Relaxed point defects in Ta2Nb3C4 (C2/m)

Each is one defect in a periodic cell, named by the atoms that it adds and removes. Nearby atoms may have rearranged, and its site needn't be the most stable one. Unless it was free, the lattice is the bulk crystal's, which may come from another functional.

Ni in place of one Ta atom (C32Nb24NiTa15), relaxed in PBEsol:
72
Lattice="3.8222 -6.2862 -6.6405 -3.8222 -6.2862 6.6405 -2.7077 0 -13.2947" pbc="T T T"
Nb 0.19 -6.286 -14.599
C -1.271 -7.856 -13.967
C -1.271 -4.716 -13.967
C 1.049 -6.286 -12.629
Nb -0.405 -7.857 -12.003
Nb -0.405 -4.715 -12.003
C -1.8 -9.439 -11.256
C -1.81 -6.286 -11.263
C -1.8 -3.133 -11.256
Ta -3.111 -11.024 -10.672
Ta -3.132 -7.859 -10.693
Ta 2.049 -6.286 -10.687
Ta -3.132 -4.713 -10.693
Ta -3.111 -1.549 -10.672
Ta -0.939 -6.286 -9.253
Ta -0.957 -9.443 -9.244
Ta -0.957 -3.13 -9.244
C -2.253 -10.987 -8.674
C -2.254 -7.855 -8.681
C 2.926 -6.286 -8.67
C -2.254 -4.717 -8.681
C -2.253 -1.586 -8.674
Nb -3.675 -9.407 -7.924
Nb 1.523 -7.859 -7.944
Nb -3.648 -6.286 -7.939
Nb 1.523 -4.714 -7.944
Nb -3.675 -3.165 -7.924
C 0.081 -9.44 -7.323
C -5.097 -7.856 -7.31
C 0.082 -6.286 -7.32
C -5.097 -4.716 -7.31
C 0.081 -3.132 -7.323
Nb -1.34 -11.017 -6.666
Nb -1.347 -7.861 -6.655
Nb 3.813 -6.286 -6.668
Nb -1.347 -4.711 -6.655
Nb -1.34 -1.555 -6.666
C -2.782 -9.431 -5.981
C 2.399 -7.855 -5.97
C -2.78 -6.286 -5.963
C 2.399 -4.718 -5.97
C -2.782 -3.142 -5.981
Nb 0.95 -9.43 -5.35
Nb -4.237 -7.845 -5.352
Nb 0.961 -6.286 -5.354
Nb -4.237 -4.727 -5.352
Nb 0.95 -3.142 -5.35
C -0.448 -11.006 -4.623
C -0.444 -7.858 -4.623
C -5.584 -6.286 -4.58
C -0.444 -4.714 -4.623
C -0.448 -1.567 -4.623
Ta -1.733 -6.286 -4.062
Ta -1.774 -9.427 -4.049
Ta -1.774 -3.145 -4.049
Ta 0.426 -11.003 -2.608
Ta 0.422 -7.861 -2.601
Ni -4.962 -6.286 -2.609
Ta 0.422 -4.711 -2.601
Ta 0.426 -1.569 -2.608
C -0.896 -9.429 -2.033
C -0.91 -6.286 -2.041
C -0.896 -3.143 -2.033
Nb -2.313 -7.836 -1.285
Nb -2.313 -4.737 -1.285
C -3.749 -6.286 -0.715
Nb -0.005 -9.431 0.01
Nb 0.006 -6.286 -0.008
Nb -0.005 -3.142 0.01
C -1.433 -7.856 0.657
C -1.433 -4.717 0.657
Nb -2.856 -6.286 1.339

Ni in place of one Nb atom (C32Nb23NiTa16), relaxed in PBEsol:
72
Lattice="3.8222 -6.2862 -6.6405 -3.8222 -6.2862 6.6405 -2.7077 0 -13.2947" pbc="T T T"
Ni 0.268 -5.912 -14.424
C -1.266 -7.864 -13.993
C -1.265 -4.719 -13.982
Nb -2.69 -6.287 -13.311
Nb -2.715 -3.126 -13.279
C 1.048 -6.286 -12.607
Nb -0.398 -7.845 -12.051
Nb -0.402 -4.724 -12.018
C -1.808 -9.432 -11.266
C -1.798 -6.29 -11.277
C -1.804 -3.15 -11.268
Ta -3.13 -10.998 -10.67
Ta -3.124 -7.859 -10.7
Ta 2.061 -6.287 -10.676
Ta -3.125 -4.72 -10.7
Ta -3.122 -1.593 -10.661
Ta -0.918 -9.415 -9.261
Ta -0.922 -6.291 -9.265
Ta -0.896 -3.178 -9.267
C -2.256 -10.988 -8.69
C -2.247 -7.856 -8.686
C 2.933 -6.289 -8.669
C -2.238 -4.723 -8.69
C -2.277 -1.607 -8.685
Nb -3.65 -3.17 -7.959
Nb -3.666 -9.405 -7.95
Nb 1.526 -7.853 -7.938
Nb -3.653 -6.274 -7.946
Nb 1.531 -4.724 -7.931
C 0.073 -9.435 -7.319
C -5.097 -7.859 -7.314
C 0.079 -6.289 -7.314
C -5.104 -4.719 -7.311
C 0.073 -3.144 -7.322
Nb -1.352 -7.858 -6.654
Nb -6.517 -6.29 -6.653
Nb -1.349 -4.72 -6.655
Nb -1.382 -1.571 -6.658
Nb -1.357 -11.004 -6.641
C -2.783 -9.424 -5.981
C 2.392 -7.862 -5.969
C -2.783 -6.287 -5.98
C 2.387 -4.722 -5.963
C -2.787 -3.151 -5.987
Nb 0.935 -3.145 -5.355
Nb 0.949 -9.427 -5.347
Nb -4.229 -7.857 -5.348
Nb 0.951 -6.292 -5.334
Nb -4.232 -4.718 -5.349
C -0.452 -11.003 -4.615
C -0.454 -7.858 -4.614
C -5.645 -6.293 -4.608
C -0.456 -4.717 -4.615
C -0.457 -1.57 -4.614
Ta -1.776 -9.43 -4.041
Ta -1.772 -6.288 -4.039
Ta -1.78 -3.144 -4.043
Ta 0.426 -11.003 -2.607
Ta 0.439 -7.872 -2.576
Ta -4.814 -6.301 -2.581
Ta 0.435 -4.71 -2.587
Ta 0.427 -1.576 -2.608
C -0.892 -9.433 -2.031
C -0.893 -6.29 -2.036
C -0.889 -3.145 -2.034
Nb -2.294 -7.862 -1.3
Nb -2.292 -4.715 -1.3
C -3.752 -6.29 -0.678
Nb -0.01 -9.458 0.019
C -1.428 -7.861 0.663
C -1.429 -4.718 0.664
Nb -2.869 -6.289 1.282

Ni in place of one C atom (C31Nb24NiTa16), relaxed in PBEsol:
72
Lattice="3.8222 -6.2862 -6.6405 -3.8222 -6.2862 6.6405 -2.7077 0 -13.2947" pbc="T T T"
Nb 0.182 -6.284 -14.59
C -1.265 -7.853 -13.945
C -1.265 -4.715 -13.945
Nb -2.7 -6.284 -13.282
C 1.042 -6.284 -12.615
Nb -0.399 -7.841 -11.99
Nb -0.399 -4.728 -11.99
C -1.846 -9.411 -11.258
C -1.814 -6.284 -11.26
C -1.846 -3.157 -11.258
Ta -3.168 -11.006 -10.679
Ta -3.144 -7.845 -10.69
Ta 2.051 -6.284 -10.685
Ta -3.144 -4.724 -10.69
Ta -3.168 -1.562 -10.679
Ta -0.93 -9.442 -9.27
Ta -0.93 -3.126 -9.27
Ta -0.945 -6.284 -9.244
C -2.247 -11 -8.681
C -2.25 -7.856 -8.676
C 2.925 -6.284 -8.679
C -2.25 -4.712 -8.675
C -2.247 -1.569 -8.681
Nb -3.744 -6.284 -8.134
Nb -3.649 -9.415 -7.932
Nb 1.532 -7.858 -7.939
Nb 1.532 -4.711 -7.939
Nb -3.649 -3.154 -7.932
C 0.091 -9.438 -7.323
C -5.107 -7.867 -7.31
C 0.093 -6.284 -7.331
C -5.108 -4.701 -7.31
C 0.091 -3.131 -7.323
Nb -1.272 -7.918 -6.689
Nb -1.273 -4.651 -6.689
Nb -1.357 -11.001 -6.644
Nb -6.502 -6.284 -6.649
Nb -1.357 -1.568 -6.644
C -2.78 -9.439 -5.98
C 2.392 -7.855 -5.977
C 2.392 -4.713 -5.977
C -2.78 -3.129 -5.98
Ni -2.826 -6.284 -5.901
Nb 0.938 -6.284 -5.362
Nb 0.96 -9.445 -5.343
Nb -4.295 -7.973 -5.315
Nb -4.295 -4.596 -5.315
Nb 0.96 -3.124 -5.343
C -0.461 -10.997 -4.618
C -0.427 -7.855 -4.603
C -5.633 -6.284 -4.627
C -0.427 -4.714 -4.603
C -0.461 -1.572 -4.618
Ta -1.769 -9.405 -4.047
Ta -1.769 -3.163 -4.047
Ta -1.676 -6.284 -3.9
Ta 0.416 -10.993 -2.615
Ta 0.475 -7.881 -2.594
Ta -4.746 -6.284 -2.629
Ta 0.475 -4.687 -2.594
Ta 0.416 -1.575 -2.615
C -0.889 -9.423 -2.034
C -0.83 -6.284 -1.992
C -0.889 -3.145 -2.034
Nb -2.29 -7.852 -1.304
Nb -2.29 -4.717 -1.304
C -3.738 -6.284 -0.681
Nb -0.017 -9.414 -0.007
Nb -0.017 -3.154 -0.007
C -1.43 -7.844 0.666
C -1.43 -4.724 0.666
Nb -2.877 -6.284 1.276
